Relaxed structures: I4/mcm W2B(211) on Pm-3m Ti3AlN(100)

2 cells of W2B(211) on 4 of Ti3AlN(100), with [11-3] along [010]; the film is strained by +1.5% and +0.2% in the plane and −0.3% along its normal. The learned potential PET-MAD placed the film on the substrate, for up to three pairs of terminations. DFT then relaxed up to 6 Å on each side of the interface, with the rest of the substrate held and the rest of the film rigid, and the same atoms of each slab alone.

The interface (12 Al, 24 B, 12 N, 36 Ti and 48 W atoms), relaxed in r2SCAN+rVV10:
132
Lattice="-8.2193 0 0 -4.1096 -8.2193 0 0 0 38.4" pbc="T T F"
N -10.275 -6.165 7.249
N -6.165 -6.165 7.249
N -6.165 -2.055 7.249
N -2.056 -2.055 7.249
Ti -8.223 -6.162 7.582
Ti -4.113 -6.162 7.582
Ti -6.168 -4.11 7.585
Ti -2.058 -4.11 7.585
Ti -8.223 -2.053 7.582
Ti -4.113 -2.053 7.582
Ti -6.168 0 7.585
Ti -2.058 0 7.585
Al -8.221 -8.217 9.441
Al -4.111 -8.217 9.441
Ti -10.277 -6.162 9.449
Ti -6.167 -6.162 9.449
Al -8.221 -4.108 9.441
Al -4.111 -4.108 9.441
Ti -6.167 -2.052 9.449
Ti -2.057 -2.052 9.449
Ti -10.275 -8.218 11.498
Ti -6.165 -8.218 11.498
N -10.278 -6.164 11.5
Ti -8.224 -6.167 11.497
N -6.168 -6.164 11.5
Ti -4.115 -6.167 11.497
Ti -6.165 -4.109 11.498
Ti -2.056 -4.109 11.498
Ti -8.224 -2.057 11.497
N -6.168 -2.054 11.5
Ti -4.115 -2.057 11.497
N -2.058 -2.054 11.5
Ti -10.277 -6.263 13.543
Ti -6.188 -6.317 13.534
Al -8.235 -4.114 13.546
Al -4.099 -4.063 13.478
Al -4.131 -0.009 13.518
Al -0.016 -0.005 13.547
Ti -6.253 -1.958 13.581
Ti -1.98 -1.959 13.565
Ti -4.152 -6.061 15.399
Ti -2.164 -4.171 15.45
Ti -6.053 -4.052 15.364
Ti -8.313 -6.182 15.511
Ti -4.081 -1.859 15.539
N -6.208 -6.127 15.584
N -2.034 -2.04 15.625
N -10.381 -6.263 15.677
Ti -6.431 -0.071 15.723
Ti -8.225 -2.432 15.783
N -6.145 -2.07 15.751
Ti -5.823 -8.172 15.878
Al -3.991 -4.11 17.467
Al -8.086 -7.784 17.614
Ti -6.214 -5.62 17.552
Al -8.79 -4.615 17.681
Ti -2.395 -2.007 17.714
Ti -11.157 -6.544 17.818
Ti -5.653 -2.123 17.896
Al -8.239 -0.841 17.873
W -5.574 -7.442 19.455
B -3.746 -2.74 19.476
B -9.827 -6.859 19.573
W -7.611 -3.24 19.564
W -10.459 -4.587 19.818
W -4.965 -4.714 19.882
W -4.245 -0.529 19.943
W -6.941 -0.552 20.019
W -7.758 -5.936 20.085
W -1.57 -1.8 20.248
B -3.439 -6.536 20.289
B -5.471 -2.469 20.296
B -5.901 -6.176 21.53
B -7.905 -2.061 21.61
W -9.791 -6.758 21.785
W -3.636 -2.694 21.778
W -4.374 -8.003 22.011
W -6.426 -3.924 22.002
W -7.08 -8.135 22.11
W -9.15 -4.024 22.07
W -3.72 -5.292 22.372
W -5.764 -1.177 22.398
B -7.649 -5.885 22.467
B -1.499 -1.778 22.553
B -10.049 -5.512 23.782
B -3.86 -1.411 23.78
W -5.765 -6.114 23.913
W -7.801 -2.008 23.93
W -8.556 -7.392 24.208
W -2.384 -3.298 24.214
W -11.277 -7.474 24.3
W -5.112 -3.367 24.299
W -7.906 -4.626 24.588
W -1.741 -0.516 24.588
B -3.632 -5.241 24.739
B -5.687 -1.131 24.739
B -6.008 -4.883 25.964
B -8.063 -0.774 25.964
W -9.955 -5.502 26.116
W -3.79 -1.392 26.116
W -4.532 -6.749 26.411
W -6.587 -2.639 26.411
W -7.239 -6.852 26.475
W -9.294 -2.742 26.475
W -10.042 -8.093 26.768
W -3.877 -3.984 26.768
B -7.784 -4.619 26.9
B -1.619 -0.509 26.9
B -10.236 -4.258 28.181
B -4.071 -0.148 28.181
W -5.911 -4.846 28.366
W -7.966 -0.737 28.366
W -8.675 -6.084 28.63
W -2.51 -1.974 28.63
W -3.236 -6.242 28.703
W -5.291 -2.133 28.703
W -6.027 -7.454 28.892
W -8.082 -3.344 28.892
B -9.906 -8.085 29.061
B -3.742 -3.976 29.061
W -10.112 -4.229 30.515
W -3.947 -0.119 30.515
W -4.749 -5.435 30.715
W -6.803 -1.325 30.715
B -4.31 -7.702 30.764
W -7.511 -5.566 30.84
B -6.365 -3.593 30.764
W -1.347 -1.456 30.84
W -10.321 -6.856 30.957
W -4.157 -2.746 30.957
B -6.027 -7.381 31.182
B -8.082 -3.272 31.182

The strained slab of I4/mcm W2B(211) alone (24 B and 48 W atoms), relaxed in r2SCAN+rVV10:
72
Lattice="-8.2193 0 0 -4.1096 -8.2193 0 0 0 25.6" pbc="T T F"
B -9.773 -6.809 6.963
B -3.608 -2.7 6.963
W -5.497 -7.352 7.207
W -7.552 -3.242 7.208
B -3.294 -6.496 7.332
W -10.351 -4.52 7.307
B -5.349 -2.387 7.333
W -4.187 -0.41 7.307
W -4.894 -4.638 7.433
W -6.949 -0.528 7.433
W -7.76 -5.88 7.62
W -1.595 -1.77 7.62
B -5.891 -6.131 9.064
B -7.947 -2.022 9.064
W -9.811 -6.751 9.257
W -3.647 -2.642 9.257
W -7.141 -8.114 9.538
W -4.38 -7.975 9.453
W -9.196 -4.004 9.538
W -6.435 -3.865 9.453
W -3.738 -5.255 9.792
W -5.793 -1.146 9.792
B -7.68 -5.846 9.969
B -1.516 -1.737 9.969
B -10.07 -5.495 11.232
B -3.905 -1.385 11.232
W -5.777 -6.097 11.378
W -7.832 -1.987 11.378
W -8.574 -7.38 11.663
W -2.41 -3.271 11.663
W -11.289 -7.446 11.77
W -5.125 -3.336 11.77
W -7.932 -4.603 12.038
W -1.767 -0.493 12.038
B -3.658 -5.218 12.189
B -5.713 -1.109 12.189
B -6.034 -4.861 13.414
B -8.089 -0.751 13.414
W -9.98 -5.479 13.566
W -3.816 -1.369 13.566
W -7.265 -6.829 13.925
W -4.558 -6.726 13.861
W -9.32 -2.72 13.925
W -6.613 -2.616 13.861
W -10.068 -8.07 14.219
W -3.903 -3.961 14.219
B -7.81 -4.596 14.35
B -1.645 -0.486 14.35
B -10.261 -4.235 15.632
B -4.097 -0.125 15.632
W -5.937 -4.823 15.816
W -7.991 -0.714 15.816
W -8.701 -6.061 16.08
W -2.536 -1.951 16.08
W -3.262 -6.22 16.153
W -5.317 -2.11 16.153
W -6.053 -7.431 16.342
W -8.108 -3.321 16.342
B -9.932 -8.063 16.511
B -3.768 -3.953 16.511
W -10.138 -4.206 17.965
W -3.973 -0.096 17.965
B -4.336 -7.68 18.214
W -4.774 -5.412 18.165
B -6.391 -3.57 18.214
W -6.829 -1.303 18.165
W -7.537 -5.543 18.291
W -1.373 -1.433 18.291
W -10.347 -6.833 18.407
W -4.182 -2.723 18.407
B -6.053 -7.358 18.632
B -8.108 -3.249 18.632

The interface (12 Al, 24 B, 12 N, 36 Ti and 48 W atoms), relaxed in r2SCAN+rVV10:
132
Lattice="-8.2193 0 0 -4.1096 -8.2193 0 0 0 38.4" pbc="T T F"
Ti -10.277 -6.162 7.303
Ti -6.167 -6.162 7.303
Ti -6.167 -2.053 7.303
Ti -2.058 -2.053 7.303
Al -8.218 -8.217 7.368
Al -4.108 -8.217 7.368
Al -8.218 -4.107 7.368
Al -4.108 -4.107 7.368
N -10.273 -6.164 9.311
Ti -8.22 -6.165 9.322
N -6.163 -6.164 9.311
Ti -4.111 -6.165 9.322
Ti -10.273 -4.109 9.324
Ti -6.164 -4.109 9.324
Ti -8.22 -2.055 9.322
N -6.163 -2.055 9.311
Ti -4.111 -2.055 9.322
N -2.054 -2.055 9.311
Ti -6.163 0 9.324
Ti -2.054 0 9.324
Al -12.327 -8.218 11.382
Al -8.217 -8.218 11.382
Ti -10.272 -6.163 11.362
Ti -6.163 -6.163 11.362
Al -8.217 -4.109 11.382
Al -4.107 -4.109 11.382
Ti -6.163 -2.054 11.362
Ti -2.053 -2.054 11.362
Ti -6.213 -4.125 13.342
N -6.167 -6.18 13.406
Ti -4.105 -6.17 13.406
Ti -8.22 -6.138 13.437
Ti -10.223 -4.105 13.369
N -6.163 -2.051 13.399
Ti -4.107 -2.113 13.412
N -2.056 -2.056 13.438
Ti -8.219 -2.001 13.423
Ti -2.1 -0.008 13.419
Ti -10.212 -8.21 13.483
N -10.268 -6.163 13.45
Al -4.187 -4.157 15.341
Al -12.288 -8.184 15.405
Al -8.18 -4.073 15.441
Ti -6.183 -2.136 15.44
Al -4.087 -0.014 15.41
Ti -6.129 -6.186 15.465
Ti -10.292 -5.939 15.52
Ti -2.028 -2.15 15.504
Ti -10.096 -8.015 17.295
Ti -8.118 -6.09 17.314
N -6.137 -1.878 17.449
Ti -4.16 -6.404 17.5
N -6.132 -6.234 17.509
Ti -4.161 -2.551 17.469
N -2.139 -2.167 17.54
Ti -6.392 -3.981 17.75
Ti -8.237 -1.435 17.692
N -10.232 -5.975 17.759
Ti -2.797 -0.186 17.846
Ti -9.531 -4.017 17.966
B -7.716 -4.68 19.436
W -5.415 -1.213 19.388
B -1.279 -0.529 19.495
W -6.125 -6.448 19.631
W -3.228 -5.233 19.561
W -8.964 -6.629 19.751
W -2.625 -2.432 19.765
W -8.105 -2.466 19.962
W -11.635 -7.864 20.141
W -5.439 -3.792 20.222
B -3.272 -0.219 20.235
B -9.374 -4.365 20.309
B -9.717 -8.134 21.497
B -3.525 -3.975 21.526
W -7.505 -4.661 21.735
W -1.334 -0.479 21.71
W -4.1 -1.758 21.95
W -4.787 -5.972 22.027
W -10.288 -5.875 21.98
W -6.798 -1.863 22.093
W -7.586 -7.239 22.3
W -9.643 -3.112 22.326
B -11.519 -7.842 22.475
B -5.354 -3.73 22.512
B -5.692 -7.457 23.723
B -7.744 -3.363 23.725
W -9.617 -8.066 23.864
W -3.445 -3.957 23.87
W -6.247 -5.249 24.169
W -2.813 -1.203 24.246
W -8.317 -1.123 24.159
W -8.971 -5.311 24.256
W -3.548 -6.572 24.536
W -5.603 -2.463 24.536
B -7.494 -7.188 24.687
B -9.548 -3.078 24.687
B -9.87 -6.83 25.912
B -3.705 -2.72 25.912
W -5.597 -7.449 26.063
W -7.652 -3.339 26.063
W -4.936 -4.689 26.423
W -10.449 -4.586 26.358
W -6.991 -0.579 26.423
W -4.284 -0.476 26.358
W -7.739 -5.93 26.716
W -1.575 -1.82 26.716
B -3.426 -6.565 26.848
B -5.481 -2.456 26.848
B -5.878 -6.204 28.129
B -7.933 -2.095 28.129
W -9.772 -6.793 28.313
W -3.608 -2.683 28.313
W -4.317 -8.03 28.578
W -6.372 -3.921 28.578
W -7.098 -8.189 28.651
W -9.153 -4.079 28.651
W -3.724 -5.291 28.84
W -5.779 -1.181 28.84
B -7.603 -5.922 29.009
B -1.439 -1.813 29.009
W -5.754 -6.176 30.462
W -7.809 -2.066 30.462
W -8.61 -7.382 30.662
B -10.226 -5.539 30.712
W -2.446 -3.272 30.662
B -4.062 -1.43 30.712
W -11.373 -7.512 30.788
W -5.208 -3.403 30.788
W -8.018 -4.693 30.904
W -1.854 -0.583 30.904
B -3.725 -5.218 31.129
B -5.779 -1.108 31.129
